Relaxed structures from a DFT study of an O vacancy in a stack of amorphous Al2O3 between TaN(001) electrodes

They can include metastable forms and reference structures, such as a clean host or a free molecule. Learned potentials proposed many of the starting structures, and made any amorphous part.

A periodic cell (Al74N65O110Ta65), relaxed in r2SCAN:
314
Lattice="11.2093 0 0 0 11.2093 0 0.1236 -0.2526 26.5632" pbc="T T T"
Ta 6.514 2.282 0.048
N 6.236 4.526 0.023
N 7.112 0.207 0.127
Ta 1.957 1.452 0.125
Ta 10.852 3.059 0.079
N 1.831 3.636 0.067
Ta 4.095 4.032 0.103
Ta 8.337 5.06 0.069
Ta 5.804 6.701 0.111
N 9.603 9.659 0.051
Ta 4.983 11.054 0.114
Ta 9.293 0.625 0.189
Ta 1.431 5.799 0.173
Ta 10.038 7.48 0.176
Ta 3.199 8.208 0.172
Ta 0.503 10.254 0.186
Ta 4.572 2.043 2.047
Ta 8.786 2.951 1.985
Ta 10.351 5.442 2.022
N 7.606 9.287 2.043
N 2.569 1.506 2.144
Ta 7.817 7.102 2.116
Ta 1.738 3.465 2.229
Ta 6.006 4.396 2.211
Ta 3.387 6.283 2.169
N 5.605 6.599 2.248
Ta 1.035 7.747 2.241
N 3.178 8.554 2.236
Ta 5.409 8.834 2.222
N 0.561 9.727 2.223
Ta 9.664 9.908 2.199
Ta 2.439 10.654 2.218
N 4.71 10.963 2.171
N 9.038 0.804 2.328
Ta 11.204 1.178 2.34
N 6.758 2.35 2.253
N 10.85 3.311 2.34
N 1.323 5.536 2.342
Ta 6.926 0.168 2.353
N 3.826 4.13 2.392
N 8.172 4.991 2.366
N 9.98 7.621 2.353
Ta 7.272 9.325 4.212
Ta 2.08 1.476 4.269
N 4.281 1.865 4.302
N 8.612 2.788 4.252
N 10.471 5.377 4.271
Ta 5.717 6.875 4.332
Ta 2.939 8.324 4.332
Ta 0.397 10.324 4.293
Ta 6.453 2.426 4.439
N 6.125 4.663 4.431
N 3.606 6.199 4.403
N 7.838 7.142 4.415
N 2.636 10.554 4.435
Ta 4.908 11.065 4.35
Ta 9.181 0.654 4.496
N 1.79 3.673 4.54
Ta 1.4 5.934 4.457
N 0.791 8.134 4.459
N 5.102 8.941 4.488
N 9.485 9.661 4.469
N 7.028 0.291 4.602
Ta 10.711 3.301 4.595
Ta 4.027 3.973 4.551
Ta 8.312 4.937 4.594
Ta 9.978 7.436 4.566
N 11.228 1.212 4.699
N 7.366 9.274 6.343
N 2.324 1.474 6.509
Ta 8.7 2.963 6.478
Ta 10.281 5.479 6.548
N 5.595 6.72 6.528
N 3.212 8.536 6.457
Ta 4.425 2.108 6.597
N 6.638 2.267 6.595
N 1.23 5.677 6.575
Ta 3.307 6.401 6.576
Ta 1.03 7.954 6.647
N 0.42 10.113 6.553
N 4.786 11.112 6.605
N 9.189 0.809 6.659
N 10.867 3.303 6.697
N 3.888 4.314 6.656
Ta 6.063 4.426 6.681
Ta 7.834 7.221 6.714
N 10.032 7.681 6.748
Ta 9.422 9.806 6.749
Ta 7.037 0.163 6.823
Ta 1.83 3.583 6.835
N 8.14 5.028 6.801
Ta 5.306 8.971 6.762
Ta 2.563 10.553 6.838
Ta 0.196 1.123 6.922
Ta 5.738 6.851 8.626
Ta 6.375 2.567 8.719
Ta 1.44 5.861 8.667
Ta 3.044 8.537 8.714
Ta 8.977 0.607 8.775
Ta 10.924 3.266 8.776
Ta 3.804 4.218 8.797
Ta 8.106 5.306 8.844
N 3.544 6.385 8.752
Ta 9.69 7.674 8.85
Ta 7.356 9.344 8.836
Ta 0.531 10.296 8.792
Ta 4.931 10.963 8.85
Ta 2.151 1.703 8.889
N 4.319 2.029 8.868
N 8.619 2.905 8.889
N 6.002 4.698 8.874
N 10.384 5.453 8.911
N 0.84 8.029 8.901
N 6.909 0.361 9.043
N 5.185 8.865 9.023
N 9.588 9.781 9.015
N 1.716 3.795 9.09
N 2.688 10.748 9.12
N 11.133 1.15 9.193
N 7.523 7.189 9.691
O 6.607 2.79 10.844
O 2.768 8.521 10.849
Al 8.535 3.012 10.866
O 10.533 3.284 10.884
O 3.849 4.451 10.935
O 8.568 4.915 10.94
Al 10.51 5.457 10.933
O 1.194 5.948 10.877
O 10.259 7.4 10.871
Al 0.961 7.978 10.868
O 7.509 9.517 10.937
O 9.186 0.955 10.984
O 1.71 1.699 11.027
O 0.774 9.991 11.004
Al 2.799 10.347 11.025
O 4.619 10.887 10.962
Al 11.086 1.507 11.108
Al 7.169 7.842 11.309
Al 5.197 3.536 11.683
Al 8.488 10.67 11.787
Al 2.492 5.158 11.891
Al 5.346 0.546 12.293
O 5.741 8.001 12.333
O 4.36 2.086 12.376
O 7.162 0.453 12.58
Al 2.518 1.901 12.599
O 9.651 9.565 12.643
O 2.657 -0.074 12.652
O 8.544 3.162 12.7
O 10.254 5.701 12.729
O 8.09 7.108 12.678
O 0.587 8.068 12.686
Al 0.184 10.053 12.743
O 11.102 0.668 12.759
Al 8.611 5.046 12.803
Al 9.946 7.591 12.811
O 1.995 3.804 12.917
O 5.742 4.589 12.947
O 2.885 6.5 13.005
Al 4.343 7.426 13.224
Al 7.987 1.737 13.499
Al 6.841 7.901 13.834
Al 1.825 7.942 13.949
O 3.412 8.767 13.918
O 4.962 0.031 14.018
Al 3.336 10.495 14.138
O 1.74 1.76 14.3
Al 11.015 1.3 14.403
Al 6.486 4.1 14.387
O 0.989 9.691 14.431
O 9.109 0.873 14.548
O 6.638 2.337 14.462
O 7.999 5.023 14.485
Al 1.282 3.813 14.578
O 5.45 7.086 14.578
O 10.824 3.01 14.781
O 9.937 7.605 14.781
Al 5.637 1.116 15.244
O 1.537 7.178 15.511
Al 8.461 8.27 15.594
O 2.822 11.045 15.733
Al 11.046 6.551 15.763
Al 2.648 1.683 15.926
O 2.475 3.528 15.872
O 11.242 0.48 15.996
O 4.43 2.094 16.033
Al 8.602 0.161 16.072
Al 10.246 4.028 16.097
O 6.045 4.635 16.057
O 3.855 5.647 16.084
Al 1.213 10.36 16.078
Al 5.458 6.419 16.187
O 6.794 0.27 16.295
Al 7.895 5.189 16.335
O 7.384 6.931 16.434
Al 4.129 3.908 16.502
O 8.503 3.513 16.57
O 8.819 9.703 16.648
O 9.632 5.664 16.658
Al 2.489 6.355 16.815
O 9.269 1.119 17.411
O 1.797 1.496 17.506
Al 11.146 1.524 17.507
O 11.144 7.259 17.515
O 10.966 3.32 17.58
O 0.97 9.751 17.742
O 5.375 7.002 17.825
Al 8.207 2.43 17.901
O 2.897 7.686 17.907
Al 6.17 0.252 18.02
O 6.503 2.048 18.175
O 4.225 3.875 18.249
O 1.929 5.317 18.164
Al 9.696 6.496 18.335
O 4.884 10.378 18.309
Al 1.246 8.076 18.362
Al 6.99 7.093 18.537
Al 8.698 9.65 18.463
O 8.028 5.552 18.595
O 8.577 7.91 18.569
Al 0.556 4.399 18.723
O 7.474 10.825 19.058
Al 2.385 1.572 19.189
Al 4.344 7.524 19.241
O 11.184 1.076 19.278
Al 5.376 2.931 19.301
Al 0.527 10.544 19.348
O 4.156 1.553 19.416
O 10.12 9.807 19.398
O 8.802 2.911 19.512
O 1.72 3.258 19.54
Al 3.102 4.64 19.491
O 2.267 -0.186 19.627
O 10.642 5.54 19.556
Al 3.95 10.404 19.75
O 6.177 7.848 19.93
O 6.259 4.324 20.013
Al 7.974 4.451 19.998
O 4.047 6 20.096
O 1.114 7.739 20.063
O 3.513 8.758 20.31
Al 9.931 1.789 20.419
Al 7.398 0.093 20.896
O 6.371 1.782 20.929
O 4.06 3.583 20.875
O 9.175 0.388 21.116
O 1.643 5.133 21.119
Al 0.195 6.481 21.106
O 0.573 10.076 21.148
O 4.655 -0.15 21.248
Al 9.832 9.657 21.19
O 2.355 1.63 21.325
Al 4.314 1.7 21.265
O 10.838 3.002 21.321
Al 5.109 5.041 21.267
O 7.901 9.479 21.331
Al 1.442 3.287 21.371
Al 2.011 8.652 21.381
O 10.198 7.824 21.501
O 8.423 4.962 21.575
Al 6.767 8.036 21.642
Al 1.636 0.109 21.907
O 5.937 6.417 22.038
Al 9.665 3.962 22.394
O 10.818 5.353 22.63
O 1.509 7.363 22.58
O 2.631 10.036 22.624
O 6.858 0.094 22.722
O 8.51 2.607 22.717
O 5.412 8.735 22.724
Al 6.631 2.315 22.757
Al 5.216 10.488 22.826
O 6.119 4.137 22.882
Al 1.988 5.382 22.933
O 7.96 7.295 22.886
O 0.43 0.813 22.98
O 4.802 1.862 22.959
O 1.757 3.542 23.101
O 3.774 5.631 23.068
Al 7.376 5.602 23.051
Al 9.55 7.879 23.138
O 9.796 9.729 23.127
Al 4.724 7.223 23.455
Al 8.182 10.504 23.577
Al 0.991 2.204 24.01
Al 10.865 10.926 24.149
Al 4.88 4.586 24.178
O 8.719 4.916 24.253
O 10.63 3.076 24.362
Al 10.605 5.346 24.441
Al 1.216 7.682 24.443
O 4.515 10.867 24.43
O 9.172 0.491 24.477
Al 8.778 2.312 24.47
O 10.5 7.263 24.493
O 3.235 8.129 24.507
Al 2.84 9.991 24.478
O 2.448 1.29 24.56
Al 4.182 1.673 24.567
O 6.919 2.094 24.567
O 1.338 5.793 24.576
O 5.784 6.215 24.552
O 7.554 9.303 24.608
O 0.94 9.61 24.555
N 0.153 0.725 25.742
N 10.642 5.041 26.315
N 4.393 1.602 26.438
N 8.796 2.567 26.353
N 8.046 6.942 26.437
N 1.151 7.753 26.484
N 5.391 8.602 26.543
Ta 7.498 8.992 26.48
N 2.84 10.258 26.461
N 3.736 5.884 26.558

A periodic cell (Al74N65O110Ta65), relaxed in r2SCAN:
314
Lattice="11.2093 0 0 0 11.2093 0 0.1236 -0.2526 26.5632" pbc="T T T"
Ta 6.51 2.274 0.042
N 6.234 4.523 0.028
N 3.596 6.134 0.011
N 9.601 9.66 0.039
N 7.106 0.202 0.123
Ta 1.951 1.454 0.126
Ta 10.847 3.057 0.079
N 1.825 3.64 0.069
Ta 4.099 4.028 0.106
Ta 8.33 5.066 0.076
Ta 5.796 6.697 0.113
Ta 4.976 11.064 0.11
Ta 9.286 0.625 0.187
Ta 1.407 5.796 0.173
Ta 10.045 7.487 0.174
Ta 3.195 8.214 0.177
Ta 0.5 10.253 0.186
Ta 4.57 2.035 2.047
Ta 8.783 2.938 1.989
Ta 10.36 5.432 2.021
N 7.592 9.287 1.994
N 2.566 1.5 2.149
Ta 7.803 7.093 2.111
Ta 1.735 3.459 2.233
Ta 6.005 4.393 2.212
Ta 3.381 6.289 2.18
Ta 1.031 7.744 2.237
Ta 5.406 8.816 2.212
N 0.557 9.725 2.225
Ta 9.658 9.897 2.189
Ta 2.438 10.646 2.22
N 4.714 10.953 2.169
Ta 6.926 0.171 2.349
N 9.038 0.797 2.335
Ta 11.198 1.169 2.347
N 6.75 2.354 2.271
N 10.847 3.3 2.348
N 1.328 5.532 2.349
N 5.597 6.585 2.261
N 3.173 8.55 2.257
N 3.825 4.125 2.394
N 8.179 4.982 2.37
N 9.972 7.608 2.352
Ta 7.294 9.33 4.173
Ta 2.074 1.457 4.277
N 4.279 1.847 4.301
N 8.611 2.783 4.273
N 10.474 5.369 4.271
Ta 5.713 6.855 4.345
Ta 0.394 10.309 4.299
N 6.127 4.639 4.443
N 3.607 6.189 4.418
N 7.829 7.126 4.418
Ta 2.944 8.327 4.36
N 2.636 10.54 4.445
Ta 4.917 11.048 4.365
Ta 9.174 0.647 4.508
Ta 6.451 2.398 4.477
N 1.79 3.66 4.534
Ta 1.406 5.93 4.471
N 0.789 8.118 4.458
N 5.124 8.917 4.488
N 9.494 9.655 4.475
N 7.031 0.276 4.617
Ta 10.716 3.29 4.599
Ta 4.03 3.954 4.554
Ta 8.317 4.931 4.61
Ta 9.966 7.425 4.578
N 11.221 1.195 4.715
N 7.372 9.254 6.219
N 2.32 1.446 6.52
Ta 8.693 2.938 6.513
Ta 10.274 5.449 6.542
N 3.253 8.521 6.479
Ta 4.427 2.079 6.599
N 6.64 2.217 6.624
N 1.226 5.672 6.587
Ta 3.315 6.392 6.597
N 5.606 6.692 6.576
N 0.393 10.097 6.573
N 4.791 11.078 6.615
N 9.169 0.755 6.684
N 10.877 3.278 6.686
N 3.902 4.298 6.651
Ta 6.074 4.407 6.704
Ta 7.81 7.24 6.738
Ta 1.026 7.955 6.659
Ta 1.845 3.563 6.818
N 8.133 5.037 6.816
N 10.033 7.64 6.774
Ta 5.37 8.939 6.797
Ta 9.383 9.74 6.809
Ta 2.56 10.523 6.844
Ta 7.027 0.08 6.875
Ta 0.186 1.097 6.93
Ta 6.375 2.551 8.73
Ta 1.456 5.844 8.672
Ta 5.744 6.878 8.702
Ta 3.027 8.505 8.726
Ta 8.989 0.567 8.808
Ta 10.911 3.216 8.754
Ta 3.823 4.209 8.796
N 3.562 6.372 8.772
Ta 0.53 10.274 8.813
Ta 4.95 10.959 8.85
Ta 2.142 1.68 8.888
N 4.317 2.008 8.871
N 8.623 2.876 8.903
N 6.018 4.692 8.892
Ta 8.099 5.318 8.862
N 10.391 5.427 8.914
Ta 9.679 7.662 8.881
N 0.83 8.004 8.913
N 5.15 8.879 9.036
Ta 7.357 9.329 9.008
N 6.929 0.355 9.09
N 1.713 3.772 9.057
N 9.597 9.755 9.074
N 2.686 10.723 9.142
N 11.134 1.118 9.22
N 7.613 7.222 9.763
O 2.737 8.524 10.844
O 6.613 2.757 10.857
Al 8.52 2.987 10.867
O 10.547 3.27 10.886
O 3.852 4.404 10.921
O 8.568 4.881 10.921
Al 10.566 5.291 10.903
O 1.217 5.897 10.88
O 10.295 7.359 10.927
Al 0.957 7.985 10.864
O 9.193 0.939 11.047
O 1.724 1.695 11.032
O 0.666 9.946 11.028
Al 2.87 10.322 11.028
O 4.652 10.87 10.982
Al 11.106 1.49 11.12
O 7.578 9.445 11.141
Al 7.183 7.737 11.466
Al 5.196 3.505 11.676
O 5.532 7.507 11.794
Al 2.534 5.145 11.891
Al 8.487 10.692 11.919
Al 5.349 0.537 12.317
O 4.357 2.061 12.38
O 7.156 0.481 12.637
Al 2.525 1.896 12.603
O 2.637 11.078 12.649
O 8.528 3.196 12.719
O 10.316 5.51 12.712
O 0.666 8.032 12.692
O 11.146 0.68 12.772
Al 8.586 5.034 12.764
O 8.187 6.956 12.752
Al 10.142 7.313 12.773
Al 0.276 10.068 12.802
O 2.018 3.801 12.925
O 5.731 4.534 12.948
O 2.956 6.462 13.022
Al 4.503 7.357 13.128
O 9.635 9.704 13.059
Al 7.978 1.783 13.515
Al 1.974 7.832 13.901
O 3.531 8.718 13.869
O 4.953 0.028 14.025
Al 3.342 10.437 14.142
O 1.773 1.745 14.296
Al 11.076 1.351 14.4
Al 6.439 4.104 14.411
O 1.061 9.698 14.446
O 9.146 0.975 14.54
O 6.645 2.352 14.496
O 7.893 5.179 14.488
O 5.591 7.013 14.491
Al 7.375 7.198 14.503
Al 1.32 3.856 14.585
O 10.154 7.591 14.616
O 10.866 3.057 14.783
Al 9.025 8.998 14.771
Al 5.638 1.107 15.242
O 1.595 7.184 15.498
Al 11.104 6.564 15.746
O 2.86 11.034 15.743
Al 2.671 1.671 15.927
O 2.495 3.514 15.872
O 0.081 0.535 15.991
Al 8.639 0.327 16.075
O 4.441 2.069 16.053
Al 10.273 4.071 16.095
O 5.972 4.547 16.081
O 3.823 5.639 16.059
Al 1.242 10.386 16.085
Al 5.396 6.402 16.16
O 6.835 0.286 16.278
O 7.209 6.794 16.35
O 9.098 9.874 16.417
O 8.515 3.51 16.55
Al 4.15 3.891 16.505
Al 7.848 5.15 16.485
O 9.609 5.704 16.592
Al 2.493 6.369 16.829
O 9.314 1.193 17.439
O 1.823 1.509 17.517
Al 11.187 1.572 17.51
O 11.168 7.283 17.473
O 10.982 3.367 17.582
O 0.984 9.778 17.74
O 5.31 7.061 17.783
Al 8.214 2.462 17.924
O 2.883 7.704 17.913
Al 6.205 0.243 17.997
O 6.519 2.046 18.173
O 1.935 5.329 18.171
Al 9.69 6.555 18.243
Al 8.799 9.677 18.247
O 4.231 3.867 18.254
O 4.908 10.398 18.325
Al 6.952 7.169 18.423
O 8.549 7.955 18.372
Al 1.242 8.104 18.359
O 7.987 5.572 18.503
Al 0.552 4.441 18.744
O 7.551 10.8 18.949
Al 2.38 1.585 19.206
Al 4.33 7.534 19.237
O 11.199 1.105 19.28
Al 5.389 2.914 19.312
O 10.124 9.791 19.335
Al 0.521 10.564 19.339
O 4.147 1.555 19.426
O 8.809 2.967 19.511
O 1.715 3.276 19.543
Al 3.114 4.635 19.478
O 10.599 5.594 19.511
O 2.261 -0.177 19.646
Al 3.952 10.424 19.752
O 6.189 7.831 19.891
O 6.265 4.333 19.994
Al 7.973 4.511 19.97
O 4.044 6.004 20.087
O 1.104 7.758 20.057
O 3.513 8.771 20.307
Al 9.929 1.817 20.411
Al 7.411 0.072 20.843
O 6.368 1.78 20.894
O 4.063 3.592 20.875
O 9.174 0.395 21.06
O 1.611 5.153 21.107
Al 0.173 6.506 21.094
Al 9.804 9.664 21.137
O 0.537 10.096 21.129
Al 5.117 5.046 21.25
O 4.64 -0.14 21.259
O 2.342 1.648 21.326
Al 4.298 1.707 21.269
O 10.825 3.031 21.316
O 7.88 9.487 21.284
Al 1.427 3.308 21.37
Al 2.006 8.666 21.375
O 10.173 7.84 21.477
O 8.41 4.999 21.553
Al 6.759 8.041 21.61
Al 1.616 0.118 21.887
O 5.925 6.429 22.026
Al 9.638 3.994 22.386
O 10.8 5.375 22.618
O 1.493 7.376 22.571
O 2.6 10.041 22.61
O 6.871 0.11 22.693
Al 6.635 2.314 22.741
O 8.508 2.616 22.702
O 5.409 8.743 22.705
Al 5.233 10.497 22.821
O 6.115 4.146 22.865
Al 1.973 5.406 22.923
O 7.947 7.314 22.87
O 0.422 0.826 22.972
O 4.808 1.871 22.954
Al 7.36 5.623 23.045
O 1.747 3.561 23.096
O 3.76 5.645 23.069
Al 9.536 7.905 23.123
O 9.778 9.751 23.099
Al 4.718 7.233 23.447
Al 8.179 10.531 23.579
Al 0.988 2.217 24.002
Al 10.861 10.934 24.139
Al 4.871 4.59 24.166
O 8.716 4.917 24.222
O 10.627 3.074 24.37
Al 10.593 5.369 24.43
Al 1.207 7.694 24.439
O 4.509 10.875 24.415
O 9.172 0.507 24.476
Al 8.779 2.329 24.466
O 5.78 6.219 24.544
O 10.486 7.282 24.481
O 3.229 8.136 24.5
Al 2.834 9.995 24.466
O 2.443 1.302 24.555
Al 4.178 1.679 24.562
O 6.921 2.101 24.558
O 1.321 5.806 24.57
O 7.541 9.322 24.591
O 0.93 9.615 24.55
N 0.149 0.718 25.743
N 10.625 5.046 26.302
N 4.383 1.603 26.435
N 8.788 2.571 26.359
N 8.047 6.939 26.425
N 1.147 7.759 26.481
N 5.384 8.607 26.532
Ta 7.487 8.969 26.46
N 2.835 10.261 26.455

A periodic cell (Al74N65O110Ta65), relaxed in r2SCAN:
314
Lattice="11.2093 0 0 0 11.2093 0 0.1236 -0.2526 26.5632" pbc="T T T"
N 6.246 4.52 0.029
N 9.611 9.66 0.037
N 7.114 0.204 0.122
Ta 1.968 1.452 0.131
Ta 6.51 2.283 0.058
Ta 10.858 3.063 0.09
N 1.846 3.64 0.065
Ta 4.097 4.031 0.105
Ta 8.35 5.073 0.066
Ta 5.83 6.693 0.108
Ta 4.992 11.044 0.119
Ta 9.296 0.622 0.19
Ta 1.465 5.806 0.169
Ta 10.074 7.487 0.172
Ta 3.182 8.203 0.163
Ta 0.508 10.259 0.18
Ta 8.786 2.947 1.992
Ta 10.33 5.443 2.016
N 7.598 9.274 2.004
Ta 4.568 2.043 2.053
Ta 7.817 7.084 2.106
N 2.565 1.509 2.158
Ta 1.723 3.467 2.228
Ta 6.004 4.399 2.22
Ta 3.392 6.276 2.151
N 5.605 6.601 2.238
Ta 1.039 7.755 2.234
N 3.179 8.557 2.22
Ta 5.409 8.83 2.228
N 0.551 9.731 2.216
Ta 9.65 9.902 2.188
Ta 2.432 10.654 2.21
N 4.703 10.964 2.165
Ta 6.928 0.165 2.345
N 9.035 0.807 2.327
Ta 11.197 1.171 2.341
N 6.754 2.351 2.261
N 10.844 3.311 2.342
N 1.308 5.543 2.331
N 9.98 7.623 2.345
N 3.811 4.127 2.385
N 8.164 4.972 2.376
Ta 7.287 9.343 4.181
Ta 2.056 1.472 4.273
N 4.273 1.869 4.337
N 8.618 2.772 4.281
N 10.48 5.405 4.271
Ta 5.695 6.874 4.326
Ta 2.964 8.317 4.312
Ta 0.388 10.318 4.294
Ta 4.905 11.064 4.326
N 6.139 4.669 4.429
Ta 1.421 5.935 4.447
N 3.611 6.184 4.391
N 7.808 7.139 4.401
N 2.631 10.547 4.425
Ta 9.171 0.617 4.482
Ta 6.462 2.429 4.453
N 1.781 3.668 4.539
Ta 4.056 3.98 4.525
N 0.792 8.114 4.457
N 5.124 8.943 4.519
N 9.484 9.636 4.474
N 7.013 0.29 4.608
Ta 10.702 3.339 4.594
Ta 8.319 4.947 4.598
Ta 9.938 7.438 4.558
N 11.191 1.23 4.673
N 7.329 9.253 6.251
N 3.208 8.519 6.434
N 2.309 1.493 6.518
Ta 8.649 2.963 6.505
Ta 10.269 5.451 6.537
N 5.584 6.697 6.531
N 0.376 10.088 6.53
Ta 4.417 2.095 6.633
N 6.618 2.226 6.596
N 3.86 4.281 6.629
N 1.213 5.688 6.563
Ta 3.305 6.384 6.568
Ta 1.01 7.945 6.643
N 4.763 11.085 6.577
N 9.143 0.776 6.666
N 10.818 3.272 6.706
Ta 6.056 4.418 6.672
Ta 7.797 7.237 6.71
Ta 7 0.1 6.842
Ta 1.78 3.597 6.83
N 8.128 5.037 6.826
N 10.017 7.642 6.758
Ta 5.316 8.93 6.825
Ta 9.371 9.754 6.769
Ta 2.533 10.552 6.766
Ta 0.164 1.089 6.885
Ta 5.722 6.826 8.634
Ta 2.909 8.609 8.615
Ta 6.385 2.541 8.721
Ta 1.436 5.862 8.655
N 3.525 6.402 8.748
Ta 0.448 10.303 8.727
Ta 4.91 11.103 8.747
Ta 8.951 0.588 8.79
Ta 2.096 1.703 8.805
Ta 10.925 3.289 8.786
Ta 3.803 4.186 8.776
N 4.277 2.018 8.913
N 8.606 2.904 8.907
N 5.993 4.681 8.865
Ta 8.072 5.334 8.867
N 10.386 5.459 8.934
Ta 9.643 7.674 8.857
N 0.825 8.043 8.937
Ta 7.336 9.333 8.944
N 6.909 0.359 9.078
N 1.722 3.794 9.116
N 5.088 8.896 9.125
N 9.545 9.769 9.057
N 2.628 10.776 9.103
N 11.107 1.156 9.159
N 7.497 7.223 9.767
O 6.609 2.795 10.853
Al 8.548 3.066 10.857
O 10.537 3.188 10.893
O 3.835 4.455 10.912
O 8.619 4.938 10.934
Al 10.519 5.525 10.935
O 1.221 6.005 10.885
O 10.259 7.424 10.89
Al 0.888 7.999 10.878
O 2.814 8.75 10.896
Al 4.59 8.979 10.888
O 9.199 0.835 10.997
O 1.737 1.453 11.021
Al 2.399 10.712 11.008
Al 11.022 1.417 11.093
O 7.374 9.448 11.101
O 0.673 10.008 11.053
O 4.667 10.746 11.104
Al 7.176 7.717 11.513
Al 5.184 3.548 11.643
Al 8.447 10.615 11.833
Al 2.511 5.179 11.884
O 5.393 7.789 11.885
O 4.344 2.078 12.327
Al 5.365 0.583 12.352
O 7.162 0.462 12.606
Al 2.509 1.907 12.618
O 2.652 -0.025 12.725
O 8.549 3.187 12.668
O 10.329 5.689 12.748
O 8.17 6.991 12.721
O 0.584 8.075 12.711
O 9.598 9.531 12.736
O 11.098 0.644 12.798
Al 8.632 5.132 12.801
Al 0.125 10.016 12.837
O 1.988 3.783 12.869
O 5.661 4.618 12.919
Al 9.901 7.571 12.864
O 2.926 6.497 13.024
Al 4.475 7.335 13.348
Al 7.984 1.784 13.47
Al 1.894 7.901 13.912
O 3.457 8.765 13.854
O 4.965 0.057 14.045
Al 3.36 10.476 14.159
O 1.727 1.813 14.322
Al 6.452 4.131 14.325
Al 10.993 1.328 14.414
O 6.608 2.363 14.414
O 9.1 0.939 14.542
O 8.033 4.916 14.464
O 1 9.674 14.462
Al 1.305 3.77 14.557
O 5.582 7.216 14.591
O 10.825 3.038 14.798
O 9.913 7.593 14.882
Al 5.639 1.156 15.248
O 1.571 7.151 15.488
O 2.823 -0.141 15.734
Al 11.106 6.497 15.749
Al 2.662 1.71 15.941
O 2.502 3.567 15.862
Al 8.587 0.22 16.043
O 11.236 0.494 15.998
O 4.436 2.113 16.049
O 6.043 4.622 16.017
Al 10.25 4.047 16.12
O 3.897 5.675 16.065
Al 5.496 6.494 16.112
Al 8.712 8.006 16.123
Al 1.218 10.377 16.08
Al 7.87 5.137 16.222
O 6.791 0.31 16.29
O 7.373 6.861 16.378
Al 4.175 3.945 16.494
O 8.771 9.751 16.542
O 8.511 3.521 16.627
O 9.58 5.688 16.688
Al 2.536 6.361 16.808
O 9.265 1.109 17.427
O 1.802 1.512 17.509
Al 11.155 1.533 17.516
O 11.171 7.233 17.508
O 10.979 3.33 17.591
O 0.961 9.743 17.731
O 5.416 7.011 17.804
Al 8.214 2.43 17.945
O 2.925 7.699 17.894
Al 6.15 0.278 18.015
O 6.509 2.06 18.184
O 4.249 3.888 18.245
O 1.968 5.324 18.159
O 8.622 7.965 18.174
O 4.889 10.374 18.29
Al 9.753 6.455 18.378
Al 1.274 8.073 18.353
Al 8.706 9.745 18.399
Al 7.016 7.09 18.53
Al 0.607 4.393 18.725
O 8.127 5.688 18.808
O 7.468 10.845 19.038
Al 2.404 1.564 19.195
Al 4.378 7.525 19.216
O 11.187 1.069 19.277
Al 5.387 2.946 19.308
Al 0.531 10.536 19.343
O 4.177 1.546 19.405
O 10.11 9.776 19.369
O 8.823 2.922 19.538
O 1.751 3.255 19.544
Al 3.135 4.646 19.498
O 10.719 5.532 19.576
O 2.279 11.009 19.601
Al 3.965 10.398 19.739
O 6.253 7.873 19.907
O 6.297 4.328 20.003
Al 8.01 4.458 20.074
O 4.092 6.006 20.086
O 1.14 7.75 20.054
O 3.549 8.749 20.298
Al 9.949 1.795 20.44
Al 7.404 0.089 20.895
O 6.383 1.78 20.929
O 4.101 3.577 20.859
O 9.186 0.38 21.091
O 1.695 5.122 21.127
Al 0.243 6.485 21.134
O 0.566 10.088 21.131
O 4.682 -0.162 21.234
Al 9.83 9.665 21.179
O 2.373 1.617 21.308
Al 4.345 1.686 21.259
O 10.865 2.996 21.338
Al 5.147 5.037 21.269
O 7.917 9.474 21.291
Al 1.464 3.278 21.38
Al 2.046 8.655 21.372
O 10.205 7.82 21.474
O 8.463 4.94 21.646
Al 6.792 8.035 21.641
Al 1.635 0.11 21.91
O 5.969 6.418 22.021
Al 9.708 3.934 22.468
O 10.863 5.349 22.639
O 1.516 7.366 22.557
O 2.641 10.035 22.603
O 6.877 0.081 22.713
O 8.52 2.582 22.725
O 5.427 8.729 22.709
Al 6.644 2.313 22.762
Al 5.233 10.481 22.823
O 6.13 4.135 22.874
Al 2.012 5.36 22.946
O 7.98 7.304 22.883
O 0.432 0.813 22.977
O 4.814 1.849 22.955
O 1.779 3.521 23.112
O 3.797 5.631 23.069
Al 7.395 5.61 23.079
Al 9.57 7.883 23.124
O 9.797 9.732 23.114
Al 4.742 7.223 23.456
Al 8.189 10.507 23.597
Al 0.994 2.191 24.033
Al 4.901 4.582 24.183
Al 10.872 10.927 24.152
O 10.619 3.084 24.321
O 8.741 4.928 24.272
Al 1.238 7.691 24.431
O 4.53 10.86 24.423
O 9.181 0.487 24.484
Al 8.774 2.3 24.485
Al 10.63 5.37 24.452
O 5.825 6.208 24.533
O 10.524 7.274 24.476
O 3.244 8.134 24.487
O 0.952 9.619 24.539
Al 2.849 10.007 24.476
O 2.462 1.266 24.551
Al 4.193 1.671 24.57
O 6.919 2.089 24.569
O 1.365 5.804 24.573
O 7.543 9.3 24.596
N 0.164 0.744 25.733
N 10.668 5.049 26.317
N 4.392 1.591 26.443
N 8.801 2.568 26.364
N 8.08 6.94 26.419
N 3.768 5.888 26.538
N 1.156 7.766 26.467
N 5.395 8.59 26.549
Ta 7.511 8.962 26.47
N 2.845 10.257 26.457
